Relaxed crystal structures

B2O3 (C2/c), relaxed in r2SCAN+rVV10:
{"group": "C2/c", "cell": {"a": 7.552, "b": 4.354, "c": 6.365, "beta": 114.57}, "sites": [["B", "8f", 0.1671, 0.0973, 0.2504], ["O", "4e", 0, 0.9744, 0.25], ["O", "8f", 0.1938, 0.408, 0.2637]]}

B2O3 (Cm), relaxed in r2SCAN+rVV10:
{"group": "Cm", "cell": {"a": 4.346, "b": 7.562, "c": 3.402, "beta": 120.03}, "sites": [["B", "4b", 0, 0.3344, 0], ["O", "2a", 0.3811, 0, 0.0103], ["O", "4b", 0.8091, 0.189, -0.008]]}

B2O3 (Cc), relaxed in r2SCAN+rVV10:
{"group": "Cc", "cell": {"a": 4.356, "b": 7.534, "c": 6.172, "beta": 106.59}, "sites": [["B", "4a", -0.0004, 0.4325, 0.0006], ["B", "4a", 0, 0.7666, 0.001], ["O", "4a", 0.6222, 0.0993, -0.0014], ["O", "4a", 0.1844, 0.2876, -0.0095], ["O", "4a", 0.1929, 0.9108, 0.0108]]}
